Relaxed surfaces of Zr4TlC2 (P63/mmc)

Miller indices refer to the conventional cell with roughly a = 3.4 Å, c = 25.7 Å. A slab's termination, or an adsorbate's site, needn't be the most stable one. Unless it was free, the lattice is the bulk crystal's, which may come from another functional.

A (0001) slab (4 C, 2 Tl and 8 Zr atoms), relaxed in r2SCAN:
14
Lattice="3.3622 0 0 -1.6811 2.9118 0 0 0 37.9161" pbc="T T F"
Zr 1.681 0.971 7.513
C 0 1.941 8.755
Zr 0 0 9.987
Tl 1.681 0.971 12.514
Zr 0 0 15.052
C 0 1.941 16.259
Zr 1.681 0.971 17.531
Zr 0 1.941 20.385
C 1.681 0.971 21.657
Zr 0 0 22.864
Tl 0 1.941 25.403
Zr 0 0 27.929
C 1.681 0.971 29.161
Zr 0 1.941 30.403

A (10-10) slab (16 C, 8 Tl and 32 Zr atoms), relaxed in r2SCAN:
56
Lattice="3.3622 0 0 0 25.7746 0 0 0 28.5882" pbc="T T F"
Tl 0 19.331 7.654
Zr 1.681 16.853 8.694
Zr 1.681 21.809 8.694
Zr 0 1.397 9.531
Zr 0 11.49 9.531
C 0 15.703 9.574
C 0 22.959 9.574
C 1.681 2.67 10.236
C 1.681 10.217 10.236
Zr 1.681 14.423 10.547
Tl 1.681 19.331 10.522
Zr 1.681 24.238 10.547
Zr 0 3.848 11.264
Zr 0 9.039 11.264
Zr 0 16.884 11.59
Zr 0 21.777 11.59
Tl 1.681 6.444 12.017
Zr 1.681 1.354 12.234
Zr 1.681 11.534 12.234
C 1.681 15.642 12.508
C 1.681 23.02 12.508
C 0 2.668 13.182
C 0 10.219 13.182
Zr 0 14.356 13.443
Zr 0 24.306 13.443
Tl 0 19.331 13.623
Zr 1.681 3.905 14.106
Zr 1.681 8.982 14.106
Zr 1.681 16.793 14.483
Zr 1.681 21.869 14.483
Tl 0 6.444 14.966
Zr 0 1.468 15.145
Zr 0 11.419 15.145
C 0 15.555 15.406
C 0 23.107 15.406
C 1.681 2.755 16.08
C 1.681 10.133 16.08
Zr 1.681 14.241 16.354
Zr 1.681 24.421 16.354
Tl 1.681 19.331 16.571
Zr 0 3.997 16.999
Zr 0 8.89 16.999
Zr 0 16.735 17.324
Zr 0 21.927 17.324
Zr 1.681 1.536 18.042
Zr 1.681 11.351 18.042
Tl 1.681 6.444 18.066
C 1.681 15.558 18.353
C 1.681 23.104 18.353
C 0 2.816 19.014
C 0 10.072 19.014
Zr 0 14.285 19.057
Zr 0 24.377 19.057
Zr 1.681 3.966 19.895
Zr 1.681 8.922 19.895
Tl 0 6.444 20.935

A (10-11) slab (16 C, 8 Tl and 32 Zr atoms), relaxed in r2SCAN with the first 30 atoms held:
56
Lattice="3.3622 0 0 1.6811 25.9385 0 0 0 29.949" pbc="T T F"
C 1.681 14.724 11.902
C 3.362 9.253 12.26
Zr 1.681 2.902 12.52
Zr 3.362 13.354 12.724
C 1.681 22.168 12.743
Zr 1.681 7.943 13.089
Zr 3.362 0.331 13.206
Tl 3.362 18.337 13.287
Tl 3.362 5.313 13.769
Zr 3.362 23.32 13.85
Zr 1.681 15.707 13.966
C 1.681 1.483 14.313
Zr 3.362 10.296 14.332
Zr 1.681 20.749 14.536
C 3.362 14.398 14.795
C 1.681 8.926 15.154
Zr 3.362 2.575 15.413
Zr 1.681 13.028 15.617
C 3.362 21.841 15.636
Zr 3.362 7.616 15.983
Zr 1.681 0.004 16.099
Tl 1.681 18.01 16.18
Tl 1.681 4.987 16.662
Zr 1.681 22.993 16.743
Zr 3.362 15.381 16.86
C 3.362 1.156 17.206
Zr 1.681 9.969 17.225
Zr 3.362 20.422 17.429
C 1.681 14.071 17.689
C 3.362 8.599 18.047
Tl 3.362 18.932 7.52
Zr 1.681 16.314 8.295
Zr 1.681 21.34 8.824
C 3.362 15.026 9.013
C 3.362 22.406 9.809
Zr 1.681 13.689 9.915
Tl 1.681 18.656 10.33
Zr 1.681 0.671 10.514
Zr 1.681 23.581 10.932
Zr 3.362 16.061 11.105
C 3.362 1.86 11.375
Zr 1.681 10.654 11.665
Zr 3.362 21.025 11.685
Zr 1.681 2.298 18.265
Zr 3.362 12.67 18.284
C 1.681 21.464 18.574
Zr 1.681 7.263 18.844
Zr 1.681 25.681 19.017
Zr 3.362 22.653 19.435
Tl 3.362 4.667 19.619
Zr 3.362 9.634 20.034
C 1.681 0.917 20.14
C 1.681 8.297 20.936
Zr 3.362 1.984 21.125
Zr 3.362 7.01 21.654
Tl 1.681 4.392 22.429

A (10-13) slab (16 C, 8 Tl and 32 Zr atoms), relaxed in r2SCAN:
56
Lattice="3.3622 0 0 1.6811 27.2146 0 0 0 28.5388" pbc="T T F"
Zr 3.362 20.51 7.839
Tl 3.362 17.548 8.463
Zr 1.681 14.964 8.92
C 1.681 21.432 8.877
C 3.362 13.56 9.326
Zr 1.681 12.063 9.902
Zr 1.681 25.304 10.15
Zr 3.362 22.278 10.239
Zr 1.681 19.626 10.416
Zr 1.681 8.777 10.778
C 3.362 7.264 11.004
C 3.362 26.275 11.214
Tl 1.681 16.752 11.409
Tl 3.362 3.058 11.523
Zr 1.681 5.829 11.521
Zr 3.362 14.087 11.608
C 3.362 20.486 11.725
C 1.681 12.628 12.093
Zr 3.362 11.096 12.515
Zr 1.681 27.165 12.515
Zr 3.362 24.473 12.751
Zr 1.681 21.398 13.013
Zr 3.362 18.755 13.237
Zr 3.362 7.802 13.3
C 1.681 6.267 13.751
C 1.681 25.458 14.039
Tl 1.681 2.08 14.228
Zr 3.362 4.802 14.237
Zr 1.681 13.066 14.301
Tl 3.362 15.788 14.311
C 1.681 19.625 14.499
C 3.362 11.601 14.788
Zr 1.681 10.067 15.239
Zr 3.362 26.328 15.301
Zr 1.681 23.685 15.525
Zr 3.362 20.61 15.788
Zr 1.681 6.773 16.024
Zr 1.681 17.918 16.024
C 3.362 5.241 16.446
C 3.362 24.597 16.814
Zr 1.681 3.782 16.931
Zr 3.362 12.039 17.018
Tl 1.681 14.811 17.016
Tl 3.362 1.117 17.129
C 3.362 18.808 17.325
C 1.681 10.605 17.535
Zr 3.362 9.092 17.761
Zr 1.681 25.458 18.123
Zr 3.362 22.805 18.3
Zr 1.681 19.779 18.389
Zr 3.362 5.805 18.637
C 1.681 4.308 19.212
Zr 3.362 2.905 19.619
C 1.681 23.651 19.662
Tl 1.681 0.321 20.076
Zr 3.362 24.573 20.7
